Relaxed structures from a DFT study of Al on Si's site at the Si core of the basal 90° Shockley partial in SiC (P63mc)

They can include metastable forms and reference structures, such as a clean host or a free molecule. Learned potentials proposed many of the starting structures, and made any amorphous part.

The defect in the dipole's cell (AlC448Si447, net moment 1 μB), relaxed in r2SCAN:
896
Lattice="19.5527 -20.1928 -1.5565 17.7566 20.1928 1.5522 0 0 12.3107" pbc="T T T"
Si 8.974 -2.386 -0.185
C 8.89 -5.503 -0.064
C 17.578 -17.964 -0.015
Si 19.369 -17.342 -0.01
C 19.455 -15.449 -0.011
Si 15.94 -14.794 -0.012
Si 21.244 -14.825 -0.012
C 15.972 -12.903 -0.012
C 21.284 -12.922 -0.014
Si 14.208 -12.271 -0.012
Si 19.513 -12.288 -0.012
Si 24.854 -12.312 -0.02
C 14.206 -10.398 -0.013
C 19.521 -10.396 -0.012
C 24.866 -10.4 -0.014
Si 12.43 -9.788 -0.015
Si 17.743 -9.765 -0.011
Si 23.084 -9.758 -0.012
Si 28.433 -9.763 -0.017
C 12.412 -7.914 -0.019
C 17.721 -7.872 -0.01
C 23.076 -7.847 -0.009
C 28.442 -7.834 -0.01
Si 8.883 -7.352 -0.036
Si 14.172 -7.281 -0.012
Si 19.49 -7.242 -0.009
Si 24.859 -7.202 -0.008
Si 30.234 -7.207 -0.019
C 14.13 -5.404 -0.009
C 19.437 -5.351 -0.006
C 24.83 -5.29 -0.003
C 30.259 -5.291 -0.024
Si 10.644 -4.886 -0.019
Si 5.409 -4.812 -0.022
Si 15.875 -4.748 -0.006
Si 21.202 -4.708 -0.007
Si 32.078 -4.688 -0.013
Si 26.621 -4.622 0.027
C 10.653 -3.056 -0.009
C 5.49 -2.926 -0.019
C 15.774 -2.857 0.002
C 21.088 -2.812 -0.008
C 32.156 -2.78 -0.019
Si 13.989 -2.254 0.004
Si 3.789 -2.238 0.01
Si 19.268 -2.2 -0.003
Si 24.667 -2.129 0.017
Si 30.362 -2.109 -0.032
C 13.786 -0.366 0.028
C 19.06 -0.314 0.001
C 36.008 -0.303 -0.006
C 26.57 -2.689 0.084
C 4.054 -0.346 0.07
Si 5.932 0.243 0.122
Si 11.992 0.229 0.071
Al 27.313 0.519 0.242
Si 9.406 0.204 1.201
C 8.072 -3.028 1.362
C 8.969 2.095 1.413
C 20.231 -17.98 1.532
C 22.12 -15.467 1.528
C 16.807 -15.431 1.526
Si 23.92 -14.852 1.521
Si 18.585 -14.808 1.526
C 13.328 -12.879 1.526
C 18.624 -12.912 1.526
C 23.954 -12.941 1.521
Si 16.858 -12.28 1.526
Si 22.179 -12.297 1.525
C 11.55 -10.408 1.525
C 16.861 -10.397 1.526
C 22.191 -10.396 1.527
C 27.54 -10.411 1.522
Si 9.774 -9.806 1.522
Si 15.085 -9.774 1.526
Si 20.409 -9.763 1.528
Si 25.761 -9.757 1.525
C 9.765 -7.941 1.51
C 15.064 -7.891 1.526
C 20.392 -7.863 1.53
C 25.762 -7.835 1.53
Si 11.53 -7.324 1.525
Si 16.825 -7.256 1.529
Si 22.168 -7.228 1.53
Si 27.549 -7.19 1.533
C 6.257 -5.456 1.515
C 11.509 -5.463 1.529
C 16.773 -5.37 1.532
C 22.119 -5.332 1.533
C 27.555 -5.271 1.545
Si 8.029 -4.877 1.456
Si 13.242 -4.786 1.53
Si 18.527 -4.727 1.533
Si 23.893 -4.681 1.534
Si 29.382 -4.658 1.529
C 2.888 -2.871 1.54
C 13.168 -2.896 1.542
C 18.414 -2.833 1.536
C 23.78 -2.784 1.537
C 29.448 -2.763 1.529
Si 6.372 -2.358 1.525
Si 11.396 -2.311 1.526
Si 16.611 -2.217 1.543
Si 21.943 -2.18 1.535
Si 33.111 -2.172 1.526
C 1.344 -0.317 1.55
C 21.704 -0.294 1.533
C 33.352 -0.279 1.5
Si 19.898 0.328 1.541
Si 35.157 0.337 1.523
Si 29.895 0.405 1.536
Si 25.029 0.522 1.493
C 3.353 2.193 1.55
C 19.731 2.22 1.543
Si 5.182 2.796 1.543
Si 10.754 2.757 1.515
Si 16.156 2.821 1.546
Si 21.475 2.866 1.542
Si 31.855 2.897 1.542
C 5.249 4.696 1.535
C 10.689 4.659 1.53
C 16.07 4.712 1.543
C 21.4 4.748 1.545
C 31.922 4.784 1.541
Si 7.057 5.307 1.508
Si 12.471 5.315 1.539
Si 17.84 5.355 1.543
Si 23.152 5.401 1.549
Si 28.429 5.461 1.544
C 7.078 7.228 1.526
C 12.445 7.226 1.54
C 17.799 7.25 1.543
C 23.121 7.28 1.546
C 28.427 7.326 1.541
Si 10.655 7.853 1.537
Si 16.014 7.87 1.543
Si 21.344 7.886 1.544
Si 26.652 7.917 1.546
C 10.659 9.771 1.541
C 16.008 9.764 1.543
C 21.33 9.764 1.542
C 26.645 9.778 1.537
Si 14.23 10.402 1.543
Si 19.559 10.396 1.543
Si 24.868 10.384 1.539
C 14.251 12.309 1.546
C 19.572 12.286 1.544
C 24.866 12.251 1.534
Si 16.04 12.93 1.545
Si 21.347 12.898 1.541
C 16.095 14.824 1.548
C 21.389 14.78 1.542
Si 17.891 15.45 1.548
Si 27.651 -2.096 1.618
C 11.156 -0.421 1.592
C 16.394 -0.331 1.559
Si 3.152 0.302 1.567
Si 14.572 0.285 1.584
C 14.384 2.178 1.55
C 30.077 2.297 1.555
C 24.935 2.365 1.556
Si 26.692 2.981 1.587
C 26.667 4.844 1.572
C 18.003 17.346 1.554
Si 16.253 17.995 1.551
C 6.745 -0.523 1.758
C 28.111 -0.274 1.814
C 8.277 -0.527 2.471
Si 8.808 -2.357 2.905
Si 8.883 -7.339 3.044
C 8.879 -5.479 3.019
Si 10.618 -4.831 3.049
C 24.376 -0.253 3.042
C 30.804 -0.243 3.015
Si 32.554 0.365 3.05
Si 7.942 2.718 2.971
C 7.955 4.641 3.026
C 17.575 -17.964 3.063
Si 19.367 -17.341 3.068
C 19.453 -15.448 3.066
Si 15.951 -14.78 3.066
Si 21.242 -14.823 3.065
C 15.978 -12.895 3.066
C 21.283 -12.921 3.064
Si 14.21 -12.275 3.067
Si 19.512 -12.288 3.065
Si 24.856 -12.314 3.057
C 14.208 -10.402 3.066
C 19.521 -10.396 3.067
C 24.867 -10.401 3.063
Si 12.433 -9.793 3.063
Si 17.742 -9.766 3.066
Si 23.085 -9.759 3.066
Si 28.433 -9.762 3.063
C 12.419 -7.925 3.059
C 17.72 -7.874 3.068
C 23.076 -7.848 3.069
C 28.442 -7.833 3.072
Si 14.174 -7.282 3.063
Si 19.489 -7.243 3.069
Si 24.858 -7.204 3.069
Si 30.234 -7.207 3.074
C 14.133 -5.405 3.064
C 19.435 -5.353 3.072
C 24.829 -5.295 3.071
C 30.261 -5.29 3.082
Si 5.409 -4.818 3.064
Si 15.874 -4.746 3.071
Si 21.2 -4.71 3.072
Si 32.085 -4.695 3.073
Si 26.618 -4.628 3.076
C 5.496 -2.94 3.072
C 10.575 -2.936 3.056
C 15.771 -2.853 3.079
C 21.082 -2.817 3.073
C 32.176 -2.799 3.077
C 26.56 -2.699 3.083
Si 3.785 -2.248 3.08
Si 13.98 -2.247 3.086
Si 19.264 -2.2 3.076
Si 24.676 -2.136 3.057
Si 30.402 -2.109 3.065
C 3.972 -0.35 3.109
C 13.701 -0.365 3.14
C 19.05 -0.315 3.074
C 35.999 -0.302 3.072
Si 5.766 0.24 3.146
Si 0.502 0.321 3.091
Si 17.249 0.311 3.086
Si 22.534 0.358 3.067
C 6.069 2.13 3.067
C 11.664 2.12 3.086
C 17.073 2.204 3.083
C 22.36 2.245 3.084
C 32.709 2.258 3.074
Si 2.487 2.83 3.092
Si 13.455 2.782 3.09
Si 18.828 2.843 3.08
Si 24.08 2.926 3.108
Si 34.484 2.872 3.075
Si 29.279 3.003 3.095
C 13.379 4.681 3.081
C 18.743 4.73 3.081
C 24.036 4.796 3.098
C 29.302 4.855 3.081
Si 9.76 5.278 3.065
Si 15.159 5.335 3.082
Si 20.503 5.373 3.082
Si 25.788 5.445 3.103
Si 31.072 5.439 3.08
C 9.759 7.207 3.075
C 15.123 7.238 3.082
C 20.465 7.262 3.082
C 25.771 7.312 3.089
Si 7.979 7.862 3.069
Si 13.334 7.86 3.081
Si 18.684 7.878 3.081
Si 23.996 7.903 3.084
Si 29.312 7.921 3.081
C 13.333 9.767 3.082
C 18.673 9.765 3.081
C 23.984 9.77 3.079
Si 11.554 10.418 3.08
Si 16.899 10.399 3.082
Si 22.212 10.39 3.08
C 11.568 12.343 3.083
C 16.919 12.297 3.083
C 22.217 12.27 3.079
Si 18.7 12.918 3.083
Si 23.991 12.868 3.073
Si 13.366 12.952 3.083
C 18.753 14.808 3.086
C 13.41 14.853 3.083
Si 20.538 15.427 3.084
Si 15.22 15.468 3.086
C 15.324 17.367 3.087
Si 18.91 17.979 3.094
Si 11.822 0.22 3.187
C 27.533 2.378 3.152
Si 27.867 0.564 3.47
Si 8.34 0.213 4.293
C 8.058 -3.007 4.496
Si 29.967 0.544 4.485
C 8.797 2.081 4.502
C 20.231 -17.979 4.606
Si 22.037 -17.36 4.61
C 22.12 -15.465 4.603
C 16.806 -15.433 4.604
Si 23.92 -14.851 4.596
Si 18.585 -14.809 4.606
C 13.324 -12.887 4.605
C 18.624 -12.913 4.605
C 23.954 -12.94 4.596
Si 16.858 -12.28 4.606
Si 22.179 -12.297 4.602
C 11.551 -10.408 4.602
C 16.861 -10.396 4.606
C 22.191 -10.396 4.604
C 27.539 -10.412 4.599
Si 9.774 -9.806 4.597
Si 15.085 -9.773 4.604
Si 20.409 -9.762 4.605
Si 25.761 -9.757 4.603
C 9.766 -7.943 4.583
C 15.063 -7.889 4.604
C 20.392 -7.861 4.607
C 25.761 -7.833 4.608
Si 11.529 -7.321 4.588
Si 16.824 -7.256 4.606
Si 22.169 -7.226 4.608
Si 27.545 -7.182 4.612
C 6.257 -5.462 4.596
C 11.508 -5.457 4.582
C 16.772 -5.37 4.61
C 22.124 -5.329 4.61
C 27.534 -5.249 4.624
Si 8.021 -4.868 4.555
Si 13.248 -4.797 4.604
Si 18.526 -4.727 4.611
Si 23.901 -4.676 4.611
Si 29.337 -4.606 4.607
C 2.89 -2.865 4.62
C 13.183 -2.917 4.614
C 18.412 -2.834 4.615
C 23.804 -2.774 4.608
C 29.333 -2.63 4.604
Si 11.416 -2.364 4.626
Si 6.376 -2.299 4.608
Si 16.612 -2.217 4.618
Si 21.946 -2.177 4.609
Si 33.125 -2.174 4.606
C 1.359 -0.317 4.639
C 16.407 -0.331 4.625
C 21.682 -0.296 4.593
C 33.359 -0.281 4.602
Si 14.597 0.287 4.641
Si 19.886 0.327 4.608
Si 35.158 0.338 4.614
Si 25.109 0.385 4.623
C 3.368 2.188 4.634
C 14.4 2.18 4.623
C 19.722 2.22 4.619
C 24.96 2.283 4.638
C 30.145 2.395 4.622
Si 10.684 2.684 4.599
Si 5.202 2.781 4.627
Si 16.163 2.824 4.622
Si 21.464 2.866 4.621
Si 31.894 2.939 4.617
C 10.656 4.619 4.61
C 5.257 4.686 4.615
C 16.074 4.714 4.62
C 21.395 4.75 4.621
C 26.663 4.836 4.647
C 31.943 4.812 4.617
Si 7.064 5.293 4.587
Si 12.454 5.295 4.616
Si 17.842 5.356 4.62
Si 23.143 5.415 4.626
Si 28.427 5.45 4.629
C 7.081 7.22 4.604
C 12.437 7.215 4.618
C 17.801 7.251 4.62
C 23.116 7.289 4.622
C 28.427 7.318 4.622
Si 10.653 7.854 4.614
Si 16.015 7.87 4.62
Si 21.341 7.89 4.621
Si 26.652 7.916 4.624
C 10.658 9.771 4.618
C 16.008 9.765 4.62
C 21.328 9.766 4.619
C 26.644 9.776 4.614
Si 14.23 10.404 4.62
Si 19.558 10.396 4.62
Si 24.869 10.385 4.616
C 14.251 12.312 4.621
C 19.571 12.286 4.621
C 24.867 12.255 4.611
Si 16.04 12.931 4.622
Si 21.346 12.898 4.619
C 16.094 14.825 4.624
C 21.388 14.779 4.621
Si 17.891 15.451 4.625
C 18.002 17.349 4.631
Si 16.251 17.995 4.628
Si 27.374 -2.067 4.672
C 6.594 -0.403 4.687
Si 3.179 0.297 4.666
Si 26.672 2.976 4.673
C 11.026 -0.534 4.837
C 26.878 -0.236 4.808
C 9.484 -0.554 5.513
Si 8.974 -2.386 5.97
C 17.581 -17.965 6.14
Si 19.371 -17.342 6.145
C 19.456 -15.449 6.144
Si 15.941 -14.794 6.143
Si 21.244 -14.825 6.143
C 15.971 -12.903 6.143
C 21.284 -12.922 6.142
Si 14.207 -12.273 6.142
Si 19.513 -12.288 6.143
Si 24.854 -12.312 6.135
C 14.206 -10.399 6.142
C 19.521 -10.396 6.144
C 24.866 -10.401 6.141
Si 12.43 -9.788 6.14
Si 17.743 -9.765 6.144
Si 23.084 -9.758 6.143
Si 28.434 -9.764 6.138
C 12.412 -7.914 6.136
C 17.721 -7.872 6.145
C 23.076 -7.847 6.147
C 28.443 -7.836 6.144
Si 8.883 -7.352 6.119
Si 14.172 -7.281 6.143
Si 19.49 -7.242 6.147
Si 24.858 -7.203 6.148
Si 30.235 -7.208 6.136
C 8.89 -5.503 6.092
C 14.131 -5.404 6.147
C 19.435 -5.352 6.149
C 30.261 -5.291 6.131
Si 10.645 -4.886 6.136
Si 5.408 -4.812 6.133
Si 15.875 -4.748 6.15
Si 21.2 -4.709 6.149
Si 32.081 -4.69 6.142
C 10.653 -3.055 6.146
C 5.49 -2.926 6.136
C 21.083 -2.813 6.149
C 32.164 -2.785 6.136
Si 30.376 -2.108 6.123
C 24.226 -0.265 6.118
C 36.009 -0.303 6.148
C 30.656 -0.218 6.078
Si 22.484 0.349 6.139
Si 32.501 0.371 6.123
C 11.691 2.121 6.142
Si 7.954 2.722 6.09
C 7.959 4.644 6.125
Si 9.76 5.282 6.144
Si 7.979 7.861 6.146
C 24.828 -5.291 6.154
Si 26.618 -4.624 6.184
C 15.775 -2.856 6.158
C 26.561 -2.69 6.243
Si 13.99 -2.254 6.159
Si 3.789 -2.238 6.165
Si 19.264 -2.199 6.153
Si 24.64 -2.121 6.173
C 13.787 -0.366 6.184
C 4.054 -0.346 6.226
C 19.051 -0.313 6.158
Si 11.992 0.229 6.227
Si 0.498 0.322 6.166
Si 17.24 0.311 6.169
C 6.099 2.14 6.183
C 17.069 2.203 6.164
C 22.346 2.245 6.155
C 32.702 2.257 6.153
C 27.515 2.355 6.222
Si 13.467 2.794 6.154
Si 18.826 2.841 6.161
Si 24.066 2.935 6.157
Si 29.27 2.949 6.173
Si 34.483 2.868 6.156
C 13.384 4.688 6.156
C 18.743 4.728 6.16
C 24.029 4.803 6.158
C 29.294 4.823 6.166
Si 15.162 5.338 6.157
Si 20.502 5.373 6.161
Si 25.784 5.446 6.177
Si 31.065 5.427 6.158
C 9.76 7.209 6.152
C 15.125 7.239 6.158
C 20.464 7.261 6.16
C 25.77 7.312 6.165
Si 13.335 7.859 6.156
Si 18.684 7.878 6.16
Si 23.995 7.904 6.161
Si 29.311 7.922 6.158
C 13.335 9.764 6.157
C 18.673 9.765 6.16
C 23.984 9.77 6.156
Si 11.556 10.413 6.157
Si 16.899 10.399 6.16
Si 22.211 10.39 6.158
C 11.575 12.331 6.161
C 16.918 12.298 6.161
C 22.217 12.27 6.157
Si 13.369 12.948 6.162
Si 18.7 12.919 6.161
Si 23.991 12.866 6.152
C 13.417 14.848 6.165
C 18.753 14.809 6.163
Si 20.539 15.43 6.162
Si 15.224 15.466 6.164
C 15.333 17.365 6.167
Si 18.912 17.98 6.173
Si 5.932 0.243 6.277
Si 27.167 0.538 6.526
Si 9.406 0.204 7.357
C 8.072 -3.028 7.517
Si 8.029 -4.877 7.612
Si 25.076 0.534 7.569
C 8.969 2.095 7.568
C 20.231 -17.98 7.688
C 22.12 -15.467 7.684
C 16.808 -15.431 7.68
Si 23.92 -14.852 7.676
Si 18.586 -14.808 7.681
C 13.328 -12.879 7.682
C 18.624 -12.912 7.681
C 23.954 -12.941 7.676
Si 16.858 -12.28 7.681
Si 22.179 -12.297 7.68
C 11.55 -10.407 7.68
C 16.861 -10.397 7.681
C 22.191 -10.396 7.682
C 27.541 -10.411 7.677
Si 9.774 -9.805 7.677
Si 15.085 -9.774 7.681
Si 20.409 -9.763 7.683
Si 25.761 -9.758 7.68
C 9.765 -7.941 7.665
C 15.064 -7.891 7.68
C 20.391 -7.863 7.685
C 25.762 -7.836 7.685
Si 11.53 -7.324 7.68
Si 16.825 -7.256 7.684
Si 22.167 -7.228 7.686
Si 27.55 -7.194 7.687
C 6.256 -5.456 7.67
C 11.509 -5.463 7.684
C 16.773 -5.37 7.688
C 22.118 -5.333 7.688
C 27.558 -5.277 7.697
Si 13.242 -4.786 7.685
Si 18.527 -4.726 7.689
Si 23.891 -4.68 7.691
Si 29.385 -4.66 7.685
C 2.888 -2.871 7.696
C 13.168 -2.895 7.697
C 18.414 -2.833 7.694
C 23.772 -2.786 7.694
C 29.456 -2.763 7.684
Si 6.372 -2.358 7.681
Si 11.396 -2.311 7.681
Si 16.611 -2.216 7.699
Si 21.937 -2.177 7.692
Si 33.117 -2.174 7.681
C 11.156 -0.421 7.748
C 1.343 -0.317 7.705
C 16.395 -0.331 7.718
C 21.685 -0.294 7.691
C 33.361 -0.28 7.656
Si 3.151 0.302 7.722
Si 14.572 0.285 7.74
Si 19.892 0.328 7.699
Si 35.161 0.337 7.679
Si 29.934 0.394 7.67
C 3.353 2.193 7.706
C 14.384 2.178 7.707
C 19.726 2.22 7.699
C 30.087 2.289 7.709
C 24.911 2.388 7.706
Si 5.182 2.796 7.699
Si 10.754 2.757 7.67
Si 16.156 2.821 7.703
Si 21.47 2.865 7.698
Si 31.86 2.895 7.696
C 5.249 4.696 7.69
C 10.689 4.659 7.686
C 16.07 4.712 7.699
C 21.397 4.749 7.701
C 31.923 4.782 7.696
C 26.665 4.851 7.723
Si 7.057 5.307 7.663
Si 12.471 5.315 7.695
Si 17.84 5.355 7.699
Si 23.148 5.405 7.706
Si 28.427 5.462 7.7
C 7.078 7.228 7.681
C 12.445 7.226 7.696
C 17.8 7.25 7.699
C 23.119 7.283 7.701
C 28.427 7.326 7.696
Si 10.656 7.853 7.692
Si 16.014 7.87 7.698
Si 21.343 7.887 7.699
Si 26.652 7.919 7.7
C 10.659 9.77 7.696
C 16.008 9.764 7.698
C 21.329 9.765 7.697
C 26.645 9.78 7.692
Si 14.23 10.402 7.698
Si 19.558 10.396 7.698
Si 24.868 10.384 7.694
C 14.252 12.308 7.7
C 19.572 12.287 7.699
C 24.866 12.251 7.689
Si 16.04 12.93 7.701
Si 21.347 12.899 7.696
C 16.095 14.824 7.703
C 21.389 14.781 7.697
Si 17.891 15.45 7.703
C 18.004 17.346 7.709
Si 16.255 17.994 7.706
Si 27.662 -2.099 7.753
Si 26.664 2.996 7.751
C 6.745 -0.523 7.913
C 28.171 -0.244 7.863
C 8.277 -0.527 8.626
Si 8.808 -2.357 9.06
Si 7.942 2.718 9.127
C 17.573 -17.964 9.22
Si 19.366 -17.341 9.224
C 19.453 -15.448 9.221
Si 15.952 -14.78 9.22
Si 21.241 -14.823 9.221
C 15.979 -12.895 9.221
C 21.283 -12.921 9.219
Si 14.211 -12.273 9.221
Si 19.512 -12.288 9.221
Si 24.856 -12.314 9.213
C 14.208 -10.401 9.22
C 19.521 -10.396 9.222
C 24.867 -10.402 9.219
Si 12.433 -9.793 9.218
Si 17.742 -9.766 9.222
Si 23.085 -9.759 9.221
Si 28.434 -9.763 9.219
C 12.419 -7.924 9.214
C 17.72 -7.873 9.223
C 23.076 -7.849 9.224
C 28.443 -7.835 9.228
Si 8.883 -7.339 9.2
Si 14.174 -7.282 9.218
Si 19.489 -7.242 9.224
Si 24.858 -7.204 9.224
Si 30.235 -7.208 9.229
C 8.879 -5.479 9.175
C 14.133 -5.405 9.22
C 19.435 -5.352 9.228
C 24.83 -5.296 9.225
C 30.263 -5.292 9.236
Si 5.409 -4.818 9.219
Si 10.618 -4.831 9.204
Si 15.874 -4.746 9.227
Si 21.2 -4.709 9.228
Si 32.087 -4.698 9.227
Si 26.621 -4.633 9.222
C 5.496 -2.94 9.228
C 10.575 -2.936 9.211
C 15.771 -2.853 9.235
C 21.083 -2.816 9.232
C 32.181 -2.802 9.231
C 26.568 -2.713 9.214
Si 3.784 -2.248 9.235
Si 13.98 -2.247 9.242
Si 19.266 -2.2 9.234
Si 24.684 -2.122 9.199
Si 30.41 -2.114 9.223
C 19.054 -0.315 9.237
C 35.998 -0.302 9.231
C 24.389 -0.239 9.156
C 30.817 -0.249 9.169
Si 0.502 0.321 9.249
Si 17.251 0.311 9.246
Si 22.554 0.359 9.205
Si 32.561 0.362 9.207
C 6.069 2.13 9.222
C 11.664 2.12 9.242
C 17.074 2.204 9.24
C 22.357 2.246 9.238
C 32.712 2.257 9.229
Si 2.487 2.83 9.247
Si 13.455 2.782 9.246
Si 18.829 2.843 9.237
Si 34.486 2.871 9.23
Si 29.279 3.002 9.242
C 7.955 4.641 9.181
C 13.379 4.681 9.236
C 18.744 4.73 9.238
C 29.302 4.855 9.233
Si 9.76 5.278 9.22
Si 15.159 5.335 9.238
Si 20.503 5.373 9.239
Si 31.072 5.439 9.234
C 9.759 7.207 9.23
C 15.124 7.238 9.237
C 20.465 7.262 9.238
C 25.77 7.318 9.241
Si 7.979 7.861 9.224
Si 13.334 7.86 9.237
Si 18.685 7.878 9.237
Si 23.995 7.905 9.24
Si 29.312 7.923 9.235
C 13.333 9.766 9.237
C 18.673 9.765 9.237
C 23.983 9.771 9.234
Si 11.554 10.418 9.235
Si 16.899 10.399 9.237
Si 22.211 10.391 9.236
C 11.569 12.341 9.238
C 16.919 12.297 9.239
C 22.217 12.271 9.235
Si 18.7 12.918 9.239
Si 23.99 12.869 9.228
Si 13.367 12.95 9.238
C 18.753 14.808 9.241
C 13.411 14.851 9.239
Si 20.538 15.427 9.239
Si 15.221 15.467 9.241
C 15.328 17.365 9.242
Si 18.91 17.979 9.249
C 3.972 -0.35 9.265
C 13.701 -0.366 9.297
Si 5.766 0.24 9.301
Si 11.822 0.22 9.343
C 27.529 2.38 9.289
Si 24.075 2.931 9.256
C 24.032 4.803 9.254
Si 25.784 5.453 9.256
Si 27.868 0.56 9.555
Si 8.34 0.213 10.448
Si 29.962 0.55 10.621
C 9.766 -7.944 10.738
Si 11.529 -7.321 10.744
C 11.508 -5.457 10.737
Si 8.021 -4.868 10.711
C 8.058 -3.007 10.651
Si 25.141 0.385 10.732
C 8.797 2.081 10.658
Si 7.064 5.293 10.743
C 20.23 -17.979 10.761
Si 22.037 -17.36 10.765
C 22.119 -15.465 10.758
C 16.805 -15.433 10.76
Si 23.92 -14.851 10.752
Si 18.584 -14.81 10.761
C 13.328 -12.88 10.761
C 18.624 -12.913 10.76
C 23.954 -12.94 10.752
Si 16.858 -12.28 10.761
Si 22.179 -12.297 10.757
C 11.551 -10.407 10.758
C 16.861 -10.396 10.761
C 22.191 -10.396 10.76
C 27.539 -10.412 10.754
Si 9.774 -9.807 10.753
Si 15.085 -9.772 10.759
Si 20.41 -9.762 10.761
Si 25.761 -9.757 10.758
C 15.063 -7.889 10.759
C 20.393 -7.86 10.763
C 25.761 -7.834 10.763
Si 16.824 -7.255 10.762
Si 22.171 -7.225 10.763
Si 27.545 -7.182 10.766
C 6.257 -5.462 10.752
C 16.772 -5.37 10.765
C 22.127 -5.326 10.765
C 27.534 -5.25 10.776
Si 13.248 -4.797 10.759
Si 18.527 -4.727 10.767
Si 23.906 -4.672 10.764
Si 29.338 -4.608 10.76
C 2.89 -2.865 10.776
C 13.182 -2.917 10.769
C 18.412 -2.834 10.771
C 23.817 -2.765 10.761
C 29.333 -2.635 10.752
Si 11.415 -2.364 10.782
Si 6.376 -2.299 10.764
Si 16.612 -2.217 10.774
Si 21.958 -2.176 10.764
Si 33.123 -2.173 10.763
Si 27.371 -2.076 10.801
C 6.594 -0.403 10.843
C 1.359 -0.317 10.796
C 16.408 -0.331 10.782
C 21.717 -0.294 10.75
C 26.867 -0.278 10.826
C 33.352 -0.28 10.765
Si 3.179 0.297 10.822
Si 14.597 0.287 10.797
Si 19.903 0.328 10.767
Si 35.154 0.338 10.773
C 3.368 2.188 10.789
C 14.4 2.18 10.779
C 19.727 2.219 10.776
C 24.97 2.285 10.78
C 30.144 2.399 10.771
Si 10.684 2.684 10.754
Si 5.202 2.781 10.783
Si 16.164 2.824 10.778
Si 21.469 2.864 10.775
Si 31.892 2.941 10.769
Si 26.681 2.988 10.82
C 10.656 4.619 10.765
C 5.256 4.686 10.77
C 16.074 4.714 10.776
C 21.398 4.749 10.778
C 26.663 4.849 10.79
C 31.944 4.813 10.771
Si 12.454 5.295 10.772
Si 17.843 5.356 10.776
Si 23.146 5.414 10.783
Si 28.429 5.455 10.782
C 7.081 7.22 10.759
C 12.437 7.215 10.773
C 17.801 7.251 10.776
C 23.117 7.289 10.78
C 28.428 7.323 10.775
Si 10.654 7.853 10.769
Si 16.015 7.87 10.775
Si 21.342 7.889 10.777
Si 26.653 7.917 10.779
C 10.659 9.771 10.773
C 16.008 9.765 10.776
C 21.328 9.766 10.775
C 26.644 9.777 10.77
Si 14.23 10.404 10.775
Si 19.558 10.396 10.776
Si 24.869 10.386 10.771
C 14.251 12.311 10.777
C 19.571 12.286 10.777
C 24.867 12.256 10.766
Si 16.04 12.931 10.778
Si 21.346 12.898 10.775
C 16.095 14.825 10.78
C 21.388 14.779 10.776
Si 17.891 15.451 10.781
C 18.002 17.349 10.787
Si 16.251 17.995 10.784
C 11.026 -0.534 10.992
C 9.483 -0.555 11.668
C 30.613 -0.212 12.241
Si 7.954 2.722 12.245
C 24.304 -0.257 12.281
Si 0.497 0.322 12.322
Si 17.244 0.311 12.323
Si 22.517 0.357 12.298
Si 32.483 0.375 12.282
C 6.099 2.14 12.338
C 11.691 2.121 12.297
C 17.072 2.203 12.319
C 22.36 2.246 12.312
C 32.695 2.259 12.309
Si 13.467 2.794 12.309
Si 18.829 2.841 12.316
Si 24.084 2.925 12.304
Si 34.479 2.868 12.312
Si 29.271 2.972 12.323
C 7.959 4.644 12.28
C 13.384 4.688 12.311
C 18.744 4.728 12.316
C 24.037 4.795 12.316
C 29.306 4.841 12.319
Si 9.76 5.282 12.3
Si 15.162 5.338 12.312
Si 20.504 5.372 12.317
Si 25.791 5.442 12.332
Si 31.07 5.436 12.312
C 9.76 7.209 12.307
C 15.125 7.24 12.313
C 20.465 7.261 12.316
C 25.772 7.311 12.321
Si 7.979 7.861 12.301
Si 13.335 7.859 12.311
Si 18.685 7.878 12.315
Si 23.997 7.903 12.317
Si 29.313 7.923 12.313
C 13.335 9.764 12.313
C 18.673 9.765 12.315
C 23.984 9.77 12.312
Si 11.556 10.413 12.313
Si 16.899 10.399 12.315
Si 22.212 10.39 12.313
C 11.575 12.33 12.317
C 16.918 12.298 12.317
C 22.217 12.269 12.312
Si 13.369 12.948 12.318
Si 18.7 12.918 12.316
Si 23.991 12.866 12.307
C 13.416 14.848 12.321
C 18.753 14.809 12.318
Si 20.539 15.43 12.318
Si 15.223 15.467 12.32
C 15.331 17.365 12.324
Si 18.912 17.98 12.329
C 27.53 2.423 12.355
